Relaxed structures from a DFT study of C substituting for Si at the coincidence interface of B20 CoSi(001) with Ti-terminated TiN(111)

They can include metastable forms and reference structures, such as a clean host or a free molecule. Learned potentials proposed many of the starting structures, and made any amorphous part.

A periodic cell (CCo72N45Si71Ti60), relaxed in r2SCAN with the first 54 atoms held:
249
Lattice="8.7644 0 0 -4.3822 13.1466 0 -0.7296 0.1152 23.0593" pbc="T T T"
N 1.45 0.997 18.618
N 7.294 0.954 18.637
N 2.917 3.534 18.581
N 0.014 3.611 18.566
N 5.823 3.569 18.634
N -1.472 6.168 18.585
N 1.44 6.208 18.599
N 4.365 6.162 18.616
N 4.38 0.949 18.683
N -2.945 8.817 18.679
N -0.006 8.824 18.674
N 2.901 8.774 18.662
N -1.475 11.44 18.699
N -4.361 11.509 18.673
N 1.457 11.472 18.734
Ti 2.895 5.268 19.647
Ti -1.435 2.768 19.661
Ti -1.472 7.897 19.737
Ti 2.973 10.552 19.706
Ti 0.004 0.122 19.779
Ti 2.877 0.099 19.753
Ti 4.371 2.693 19.843
Ti 1.453 2.789 19.82
Ti 5.835 5.296 19.815
Ti -0.015 5.352 19.8
Ti 4.337 7.865 19.83
Ti -2.953 10.542 19.849
Ti 1.444 7.903 19.906
Ti -0.01 10.596 19.942
Ti 1.472 13.241 19.915
Co -0.924 4.048 21.729
Co 3.558 4.154 21.725
Si 2.731 1.835 21.796
Si -1.687 6.347 21.818
Si 2.69 6.474 21.803
Si 6.923 1.785 21.872
Co -0.784 8.612 21.863
Co 3.519 8.699 21.856
Co -0.718 12.825 21.891
Co 3.406 12.785 21.879
Si -1.666 10.73 22
Si 2.469 10.727 22.034
Si 1.313 4.169 22.196
Si -3.056 12.839 22.184
Si 5.69 4.057 22.405
Si -3.041 8.518 22.393
Co 0.435 1.923 22.494
Co 0.453 6.366 22.608
Co 4.849 6.366 22.59
Si 1.326 8.508 22.609
Co 4.795 1.92 22.721
Co -3.926 10.729 22.677
Si 1.307 12.811 22.71
Co 0.402 10.696 22.89
Co -1.035 5.253 0.845
Co 3.329 5.26 0.804
Co 3.307 0.837 0.854
Co 7.759 0.877 0.944
Si -0.133 3.102 0.878
Si 4.186 3.124 0.888
Si -0.161 7.496 0.947
Si 4.245 7.516 0.932
Co -1.065 9.613 0.974
Co 3.347 9.649 1.015
Si 4.251 11.868 1.023
Si -0.198 11.885 1.052
Si 1.207 0.914 1.696
Si 1.209 5.285 1.671
Si 5.583 5.294 1.667
Si 5.57 0.924 1.779
Co 2.076 3.044 1.761
Co 6.478 3.055 1.78
Co -2.305 7.439 1.805
Co 2.089 7.434 1.811
Si -3.182 9.684 1.772
Si 1.2 9.668 1.864
Co -2.312 11.824 1.873
Co 2.088 11.829 1.906
Co -0.116 3.979 3.037
Co 4.259 3.982 3.029
Si 3.375 1.742 3.119
Si 7.777 1.748 3.141
Si -0.992 6.109 3.097
Si 3.395 6.112 3.092
Co -0.133 8.344 3.113
Co 4.263 8.357 3.105
Co -0.128 12.758 3.141
Co 4.273 12.761 3.135
Si -1.002 10.503 3.196
Si 3.401 10.514 3.209
Si 2.015 3.925 3.9
Si 6.401 3.93 3.904
Co 1.153 1.783 3.998
Co 5.525 1.787 4
Co 1.142 6.168 3.969
Co 5.524 6.168 3.963
Si -2.361 8.312 3.958
Si 2.024 8.306 3.968
Si -2.37 12.695 3.994
Si 2.017 12.699 4.01
Co -3.233 10.555 4.052
Co 1.14 10.556 4.061
Co -1.052 5.25 5.234
Co 3.328 5.247 5.226
Co 3.334 0.868 5.289
Co 7.723 0.874 5.296
Si -0.179 3.103 5.294
Si 4.201 3.104 5.285
Si -0.177 7.492 5.331
Si 4.212 7.498 5.321
Co -1.055 9.636 5.325
Co 3.329 9.637 5.323
Si -0.181 11.871 5.389
Si 4.209 11.876 5.386
Si 1.188 5.298 6.098
Si 5.583 5.295 6.081
Si 1.186 0.91 6.165
Si 5.589 0.909 6.161
Co 2.064 3.044 6.154
Co 6.461 3.041 6.156
Co -2.32 7.455 6.181
Co 2.048 7.456 6.179
Si -3.187 9.691 6.196
Si 1.192 9.691 6.199
Co -2.32 11.816 6.263
Co 2.072 11.82 6.251
Co -0.137 3.991 7.388
Co 4.27 3.983 7.385
Si 3.367 6.13 7.422
Si 3.383 1.728 7.516
Si -1.008 6.126 7.505
Co -0.129 8.368 7.486
Co 4.253 8.372 7.477
Co -0.094 12.744 7.513
Co 4.265 12.753 7.516
Si 7.799 1.772 7.64
Si -1.001 10.512 7.628
Si 3.386 10.515 7.625
Si 1.935 3.873 8.277
Si 6.451 3.95 8.258
Co 1.081 6.164 8.34
Co 5.523 6.168 8.273
Co 1.155 1.769 8.386
Co 5.573 1.792 8.355
Si -2.351 8.3 8.354
Si 2 8.281 8.357
Si -2.391 12.683 8.412
Si 2.043 12.686 8.409
Co -3.256 10.549 8.486
Co 1.141 10.545 8.454
Co 3.274 5.231 9.441
Co 3.347 0.846 9.639
Si 4.238 3.123 9.618
Co -1.089 5.228 9.74
Si 4.181 7.428 9.726
Co 3.326 9.548 9.749
Co 7.735 0.759 9.791
Co -1.023 9.561 9.767
Si -0.167 7.402 9.963
Si -0.161 11.873 9.965
Si 4.225 11.747 10.16
Si 1.189 5.035 10.343
Si 5.276 5.257 10.326
Co 6.335 3.222 10.448
Si 1.218 1.024 10.525
Si 5.508 1.028 10.483
Co 2.277 3.062 10.479
Co 2.07 7.23 10.498
Co -2.398 7.266 10.488
Si -3.194 9.463 10.546
Si 1.199 9.559 10.543
Co -2.299 11.777 10.631
Co 1.983 11.852 10.638
C -0.925 4.036 11.143
Ti 4.417 2.673 12.43
Ti 2.925 5.32 12.398
Ti 2.902 0.095 12.496
Ti -0.036 5.354 12.544
Ti -1.501 8.044 12.531
Ti 4.374 8.011 12.459
Ti -0.012 10.63 12.542
Ti -4.39 13.154 12.52
Ti 1.432 2.702 12.581
Ti 7.328 2.696 12.647
Ti 5.943 5.335 12.619
Ti 1.448 8.016 12.626
Ti 2.907 10.574 12.557
Ti -2.946 10.661 12.703
Ti 1.484 13.158 12.689
N 4.393 4.453 13.618
N 0 1.795 13.734
N 2.924 1.835 13.663
N 5.822 1.818 13.737
N 1.463 4.483 13.67
N -0.022 7.13 13.7
N 2.922 7.094 13.676
N 5.833 7.132 13.693
N -1.477 9.759 13.731
N -0.021 12.362 13.717
N -1.44 4.433 13.8
N 4.36 9.715 13.754
N 1.452 9.76 13.773
N 2.932 12.317 13.783
N -2.926 12.396 13.764
Ti 1.451 0.954 14.925
Ti 4.365 0.962 14.934
Ti 2.94 3.597 14.852
Ti 5.816 3.567 14.908
Ti -1.463 6.232 14.921
Ti 1.465 6.208 14.869
Ti 4.363 6.204 14.86
Ti -2.935 8.846 14.94
Ti 2.919 8.838 14.94
Ti -0.024 8.859 14.937
Ti 7.313 0.947 14.953
Ti 0.001 3.595 14.954
Ti -1.444 11.488 14.956
Ti 1.439 11.456 14.962
Ti 4.36 11.483 14.984
N 2.922 5.338 16.124
N 5.827 5.341 16.148
N 1.474 2.71 16.157
N 4.372 2.702 16.152
N 7.291 2.703 16.167
N -0.002 5.356 16.156
N -1.475 7.969 16.186
N 1.446 7.971 16.185
N 4.371 7.958 16.17
N -2.925 10.589 16.217
N -0.012 10.591 16.225
N 2.91 10.579 16.211
N -4.385 13.22 16.2
N -1.458 13.215 16.197
N 1.44 13.214 16.211
Ti 0.011 1.824 17.41
Ti 2.916 1.831 17.412
Ti 5.825 1.813 17.427
Ti 1.447 4.448 17.359
Ti 4.39 4.445 17.4
Ti -1.481 4.471 17.406
Ti 0.002 7.087 17.421
Ti 2.907 7.091 17.416
Ti 5.816 7.079 17.425
Ti -2.931 12.326 17.428
Ti -1.467 9.723 17.481
Ti 1.437 9.721 17.483
Ti 4.374 9.709 17.467
Ti 0.005 12.329 17.506
Ti 2.906 12.357 17.468

A periodic cell (CCo72N45Si71Ti60), relaxed in r2SCAN with the first 54 atoms held:
249
Lattice="8.7644 0 0 -4.3822 13.1466 0 -0.7296 0.1152 23.0593" pbc="T T T"
N 1.45 0.997 18.618
N 7.294 0.954 18.637
N 2.917 3.534 18.581
N 0.014 3.611 18.566
N 5.823 3.569 18.634
N -1.472 6.168 18.585
N 1.44 6.208 18.599
N 4.365 6.162 18.616
N 4.38 0.949 18.683
N -2.945 8.817 18.679
N -0.006 8.824 18.674
N 2.901 8.774 18.662
N -1.475 11.44 18.699
N -4.361 11.509 18.673
N 1.457 11.472 18.734
Ti 2.895 5.268 19.647
Ti -1.435 2.768 19.661
Ti -1.472 7.897 19.737
Ti 2.973 10.552 19.706
Ti 0.004 0.122 19.779
Ti 2.877 0.099 19.753
Ti 4.371 2.693 19.843
Ti 1.453 2.789 19.82
Ti 5.835 5.296 19.815
Ti -0.015 5.352 19.8
Ti 4.337 7.865 19.83
Ti -2.953 10.542 19.849
Ti 1.444 7.903 19.906
Ti -0.01 10.596 19.942
Ti 1.472 13.241 19.915
Co -0.924 4.048 21.729
Co 3.558 4.154 21.725
Si 2.731 1.835 21.796
Si -1.687 6.347 21.818
Si 2.69 6.474 21.803
Si 6.923 1.785 21.872
Co -0.784 8.612 21.863
Co 3.519 8.699 21.856
Co -0.718 12.825 21.891
Co 3.406 12.785 21.879
Si -1.666 10.73 22
Si 2.469 10.727 22.034
Si 1.313 4.169 22.196
Si -3.056 12.839 22.184
Si 5.69 4.057 22.405
Si -3.041 8.518 22.393
Co 0.435 1.923 22.494
Co 0.453 6.366 22.608
Co 4.849 6.366 22.59
Si 1.326 8.508 22.609
Co 4.795 1.92 22.721
Co -3.926 10.729 22.677
Si 1.307 12.811 22.71
Co 0.402 10.696 22.89
Co -1.026 5.253 0.85
Co 3.337 5.26 0.809
Co 3.315 0.842 0.86
Co 7.768 0.882 0.949
Si -0.124 3.106 0.886
Si 4.194 3.127 0.896
Si 4.253 7.519 0.934
Si -0.155 7.499 0.951
Co -1.059 9.617 0.977
Co 3.355 9.653 1.017
Si 4.26 11.875 1.026
Si -0.189 11.891 1.057
Si 1.216 0.923 1.701
Si 1.218 5.289 1.676
Si 5.593 5.296 1.673
Si 5.583 0.932 1.786
Co 2.084 3.049 1.777
Co 6.488 3.06 1.794
Co -2.296 7.439 1.812
Co 2.098 7.438 1.815
Si -3.173 9.691 1.774
Si 1.209 9.676 1.866
Co -2.302 11.833 1.882
Co 2.098 11.838 1.911
Co 4.275 3.986 3.046
Si 3.391 1.753 3.131
Co -0.096 3.986 3.056
Si -0.979 6.112 3.107
Si 3.411 6.12 3.096
Co -0.12 8.35 3.117
Co 4.279 8.364 3.108
Co -0.113 12.771 3.149
Co 4.293 12.776 3.144
Si 7.803 1.764 3.156
Si -0.988 10.512 3.198
Si 3.419 10.525 3.212
Si 2.033 3.941 3.918
Si 6.426 3.935 3.924
Co 1.18 1.819 4.038
Co 5.543 1.797 4.016
Co 1.158 6.178 3.975
Co 5.54 6.169 3.974
Si -2.345 8.319 3.962
Si 2.041 8.322 3.967
Si -2.353 12.714 4.003
Si 2.04 12.714 4.018
Co -3.217 10.568 4.059
Co 1.157 10.57 4.062
Co 3.34 5.245 5.239
Co 3.346 0.888 5.313
Co 7.762 0.891 5.312
Si 4.209 3.106 5.301
Co -1.008 5.25 5.262
Si -0.159 7.506 5.335
Si 4.237 7.51 5.32
Co -1.041 9.65 5.328
Co 3.355 9.651 5.328
Si -0.127 3.131 5.352
Si -0.161 11.883 5.391
Si 4.237 11.893 5.402
Si 5.621 5.294 6.086
Si 1.206 5.351 6.117
Si 1.215 0.941 6.199
Si 5.617 0.918 6.167
Co 6.52 3.048 6.185
Co -2.296 7.45 6.186
Co 2.074 7.491 6.173
Si -3.164 9.697 6.202
Si 1.211 9.712 6.199
Co 2.086 3.109 6.337
Co -2.299 11.834 6.269
Co 2.1 11.836 6.26
Co 4.355 3.964 7.362
Si 3.396 6.139 7.395
Si 3.441 1.727 7.524
Co 0.055 4.003 7.528
Si -0.983 6.123 7.53
Co -0.12 8.387 7.475
Co 4.283 8.369 7.482
Co -0.075 12.745 7.518
Si 7.825 1.763 7.621
Si -0.986 10.514 7.636
Si 3.411 10.522 7.628
Co -4.463 12.778 7.551
C 1.873 3.765 8.209
Si 6.467 3.933 8.289
Co 5.526 6.137 8.286
Co 1.098 6.264 8.324
Si 2.029 8.316 8.346
Co 5.614 1.778 8.361
Co 1.177 1.943 8.441
Si -2.33 8.28 8.364
Si -2.364 12.674 8.408
Si 2.081 12.701 8.421
Co -3.239 10.543 8.494
Co 1.166 10.557 8.455
Co 3.12 5.008 9.242
Co 3.325 0.853 9.634
Si 4.206 3.057 9.637
Co -1.033 5.19 9.684
Si 4.207 7.39 9.721
Co -1.007 9.546 9.777
Co 3.361 9.548 9.752
Co 7.74 0.864 9.86
Si -0.147 7.392 9.998
Si -0.154 11.858 9.958
Si 4.231 11.751 10.156
Si -0.173 3.083 10.263
Si 1.202 5.146 10.303
Si 5.232 5.171 10.305
Si 1.259 0.93 10.545
Si 5.461 0.986 10.492
Co 2.172 3.068 10.47
Co 6.291 3.151 10.485
Co -2.376 7.191 10.49
Co 2.127 7.249 10.481
Si -3.169 9.431 10.55
Si 1.229 9.574 10.537
Co -2.291 11.764 10.627
Co 1.998 11.875 10.629
Ti 4.383 2.68 12.438
Ti 2.907 5.319 12.381
Ti 4.358 8.003 12.441
Ti 2.904 0.077 12.514
Ti -0.04 5.378 12.494
Ti -1.511 8.044 12.52
Ti -0.015 10.62 12.537
Ti -4.398 13.135 12.53
Ti 1.414 2.679 12.58
Ti 7.297 2.656 12.592
Ti 5.877 5.355 12.615
Ti 1.442 8.016 12.608
Ti 2.901 10.568 12.561
Ti -2.95 10.648 12.703
Ti 1.482 13.154 12.703
N 4.371 4.449 13.624
N 1.444 4.481 13.648
N -0.019 1.78 13.737
N 2.917 1.823 13.668
N 5.824 1.816 13.727
N -1.453 4.418 13.676
N -0.03 7.103 13.677
N 2.911 7.089 13.671
N 5.819 7.135 13.685
N -1.482 9.752 13.733
N -0.023 12.35 13.725
N 1.446 9.75 13.771
N 4.356 9.708 13.751
N 2.927 12.305 13.789
N -2.929 12.386 13.769
Ti 2.926 3.592 14.846
Ti 1.452 0.951 14.929
Ti 4.361 0.957 14.943
Ti -0.024 3.595 14.918
Ti 5.824 3.562 14.884
Ti -1.475 6.206 14.892
Ti 1.456 6.202 14.857
Ti 4.352 6.2 14.86
Ti -2.94 8.833 14.936
Ti -0.028 8.843 14.931
Ti 2.914 8.831 14.935
Ti 7.304 0.936 14.958
Ti 1.434 11.447 14.964
Ti -1.449 11.476 14.958
Ti 4.357 11.478 14.99
N 1.463 2.711 16.148
N 4.368 2.704 16.145
N -0.011 5.345 16.138
N 2.913 5.334 16.119
N 5.824 5.337 16.137
N 7.287 2.705 16.154
N -1.478 7.957 16.176
N 1.441 7.963 16.179
N 4.366 7.953 16.169
N -2.928 10.583 16.217
N -0.015 10.581 16.223
N 2.907 10.572 16.212
N -4.389 13.218 16.2
N -1.46 13.212 16.197
N 1.439 13.21 16.213
Ti 1.441 4.444 17.35
Ti 0.007 1.825 17.402
Ti 2.914 1.831 17.415
Ti 5.823 1.816 17.421
Ti 4.39 4.442 17.395
Ti -1.483 4.469 17.401
Ti -0.004 7.081 17.412
Ti 2.904 7.088 17.414
Ti 5.816 7.077 17.421
Ti -2.933 12.326 17.428
Ti -1.468 9.723 17.482
Ti 1.435 9.716 17.482
Ti 4.373 9.705 17.466
Ti 0.005 12.329 17.505
Ti 2.904 12.355 17.471

A periodic cell (CCo72N45Si71Ti60), relaxed in r2SCAN with the first 54 atoms held:
249
Lattice="8.7644 0 0 -4.3822 13.1466 0 -0.7296 0.1152 23.0593" pbc="T T T"
N 1.45 0.997 18.618
N 7.294 0.954 18.637
N 2.917 3.534 18.581
N 0.014 3.611 18.566
N 5.823 3.569 18.634
N -1.472 6.168 18.585
N 1.44 6.208 18.599
N 4.365 6.162 18.616
N 4.38 0.949 18.683
N -2.945 8.817 18.679
N -0.006 8.824 18.674
N 2.901 8.774 18.662
N -1.475 11.44 18.699
N -4.361 11.509 18.673
N 1.457 11.472 18.734
Ti 2.895 5.268 19.647
Ti -1.435 2.768 19.661
Ti -1.472 7.897 19.737
Ti 2.973 10.552 19.706
Ti 0.004 0.122 19.779
Ti 2.877 0.099 19.753
Ti 4.371 2.693 19.843
Ti 1.453 2.789 19.82
Ti 5.835 5.296 19.815
Ti -0.015 5.352 19.8
Ti 4.337 7.865 19.83
Ti -2.953 10.542 19.849
Ti 1.444 7.903 19.906
Ti -0.01 10.596 19.942
Ti 1.472 13.241 19.915
Co -0.924 4.048 21.729
Co 3.558 4.154 21.725
Si 2.731 1.835 21.796
Si -1.687 6.347 21.818
Si 2.69 6.474 21.803
Si 6.923 1.785 21.872
Co -0.784 8.612 21.863
Co 3.519 8.699 21.856
Co -0.718 12.825 21.891
Co 3.406 12.785 21.879
Si -1.666 10.73 22
Si 2.469 10.727 22.034
Si 1.313 4.169 22.196
Si -3.056 12.839 22.184
Si 5.69 4.057 22.405
Si -3.041 8.518 22.393
Co 0.435 1.923 22.494
Co 0.453 6.366 22.608
Co 4.849 6.366 22.59
Si 1.326 8.508 22.609
Co 4.795 1.92 22.721
Co -3.926 10.729 22.677
Si 1.307 12.811 22.71
Co 0.402 10.696 22.89
Co 3.355 5.263 0.809
Co 3.331 0.841 0.861
Co 7.785 0.878 0.946
Si -0.104 3.108 0.887
Si 4.212 3.131 0.899
Co -1.008 5.255 0.85
Si 4.271 7.522 0.941
Si -0.135 7.502 0.957
Co -1.04 9.615 0.982
Co 3.374 9.652 1.019
Si 4.278 11.874 1.029
Si -0.173 11.891 1.062
Si 1.237 0.922 1.703
Si 1.243 5.293 1.678
Si 5.616 5.301 1.674
Si 5.603 0.932 1.785
Co 2.11 3.049 1.781
Co 6.512 3.06 1.792
Co -2.272 7.441 1.823
Co 2.123 7.438 1.825
Si -3.15 9.691 1.779
Si 1.235 9.676 1.871
Co -2.28 11.827 1.89
Co 2.12 11.834 1.915
Co 4.311 3.991 3.046
Si 3.426 1.752 3.134
Si 7.83 1.758 3.148
Co -0.06 3.987 3.052
Si -0.937 6.118 3.109
Si 3.449 6.123 3.109
Co -0.078 8.351 3.13
Co 4.317 8.364 3.122
Co 4.324 12.768 3.148
Si -0.951 10.512 3.208
Si 3.453 10.523 3.219
Co -0.078 12.766 3.157
Si 2.08 3.942 3.921
Si 6.46 3.943 3.918
Co 1.212 1.796 4.014
Co 5.578 1.796 4.01
Co 1.206 6.179 3.986
Co 5.585 6.176 3.981
Si -2.302 8.32 3.979
Si 2.087 8.318 3.988
Si -2.314 12.71 4.012
Si 2.074 12.711 4.023
Co -3.176 10.565 4.069
Co 1.198 10.567 4.076
Co 3.402 0.883 5.314
Co 7.799 0.883 5.309
Si -0.096 3.119 5.311
Si 4.276 3.121 5.311
Co -0.966 5.261 5.254
Co 3.417 5.263 5.257
Si -0.092 7.511 5.35
Si 4.293 7.506 5.349
Co -0.982 9.647 5.343
Co 3.41 9.646 5.343
Si -0.108 11.888 5.413
Si 4.285 11.891 5.41
Si 1.288 5.317 6.114
Si 5.669 5.308 6.114
Si 1.265 0.936 6.195
Si 5.656 0.924 6.175
Co 2.151 3.062 6.19
Co 6.536 3.054 6.154
Co -2.242 7.449 6.217
Co 2.157 7.465 6.219
Si -3.105 9.704 6.214
Si 1.278 9.712 6.215
Co -2.241 11.837 6.289
Co 2.15 11.844 6.276
Co -0.008 3.993 7.419
Co 4.368 4.005 7.437
Si -0.865 6.145 7.481
Si 3.507 6.144 7.519
Co -0.025 8.391 7.505
Co 4.373 8.375 7.517
Co -4.407 12.777 7.55
Co -0.02 12.772 7.548
Si 3.465 1.759 7.559
Si 7.875 1.764 7.597
Si 3.485 10.536 7.636
Si -0.909 10.533 7.652
Si 6.551 3.944 8.235
Si 2.108 3.965 8.297
Co 1.23 6.211 8.331
Co 5.664 1.833 8.376
Co 5.685 6.101 8.422
Si -2.239 8.296 8.373
Si 2.12 8.333 8.368
Si -2.292 12.712 8.437
Si 2.137 12.742 8.431
Co 1.204 1.854 8.465
Co -3.159 10.558 8.505
Co 1.24 10.582 8.473
Co -0.851 5.236 9.602
Co 3.469 5.236 9.598
Co 3.447 0.897 9.696
Si 4.324 3.15 9.697
Co 7.831 0.896 9.85
Si 4.344 7.402 9.789
Co -0.919 9.556 9.788
Co 3.473 9.563 9.757
Si 0.004 7.452 9.973
Si -0.057 11.915 9.995
Si -0.057 3.114 10.236
C 6.128 5.37 10.197
Si 4.319 11.767 10.155
Si 1.357 5.235 10.376
Si 5.633 1.132 10.526
Co 2.272 3.123 10.499
Co 6.386 3.494 10.493
Co -2.216 7.152 10.495
Co 2.236 7.352 10.52
Si 1.344 0.957 10.572
Si -3.067 9.451 10.567
Si 1.328 9.613 10.552
Co -2.208 11.782 10.641
Co 2.101 11.911 10.642
Ti 4.358 2.659 12.434
Ti 5.793 5.31 12.385
Ti 4.361 8.019 12.439
Ti 7.263 2.611 12.546
Ti -0.083 5.347 12.46
Ti 2.844 5.338 12.482
Ti -1.519 8.058 12.543
Ti -0.024 10.621 12.529
Ti -4.418 13.142 12.511
Ti 2.882 0.072 12.555
Ti 1.384 2.67 12.611
Ti 1.416 8.03 12.625
Ti 2.898 10.582 12.582
Ti -2.96 10.654 12.717
Ti 1.458 13.154 12.694
N -1.52 4.434 13.617
N 4.344 4.442 13.586
N 5.805 7.109 13.65
N -0.046 1.782 13.732
N 2.891 1.824 13.688
N 5.803 1.815 13.733
N 1.4 4.477 13.662
N -0.057 7.093 13.663
N 2.889 7.104 13.675
N -1.491 9.761 13.744
N -0.036 12.345 13.736
N 4.346 9.71 13.756
N 1.438 9.756 13.784
N 2.911 12.314 13.794
N -2.946 12.393 13.778
Ti 2.904 3.584 14.846
Ti 5.797 3.579 14.843
Ti 4.345 6.198 14.833
Ti 1.428 0.954 14.939
Ti 4.347 0.962 14.947
Ti -0.048 3.605 14.907
Ti -1.505 6.209 14.851
Ti 1.424 6.202 14.869
Ti -2.955 8.845 14.943
Ti -0.039 8.847 14.943
Ti 2.905 8.825 14.94
Ti 7.288 0.947 14.954
Ti -1.458 11.472 14.963
Ti 1.421 11.451 14.97
Ti 4.349 11.48 14.993
N 1.444 2.718 16.148
N 4.36 2.708 16.14
N 7.269 2.709 16.144
N -0.034 5.347 16.129
N 2.904 5.337 16.116
N 5.811 5.332 16.115
N 4.36 7.947 16.165
N -1.488 7.952 16.17
N 1.432 7.963 16.181
N -2.936 10.582 16.22
N -0.022 10.582 16.228
N 2.9 10.574 16.215
N -4.402 13.222 16.204
N -1.47 13.214 16.201
N 1.43 13.212 16.215
Ti 0.001 1.827 17.404
Ti 2.907 1.836 17.416
Ti 5.819 1.818 17.418
Ti 1.434 4.446 17.35
Ti 4.385 4.442 17.387
Ti -1.491 4.468 17.387
Ti -0.011 7.077 17.411
Ti 2.9 7.089 17.414
Ti 5.813 7.071 17.408
Ti -2.937 12.326 17.431
Ti -1.472 9.722 17.483
Ti 1.432 9.716 17.484
Ti 4.369 9.705 17.468
Ti 0.002 12.329 17.509
Ti 2.901 12.357 17.471
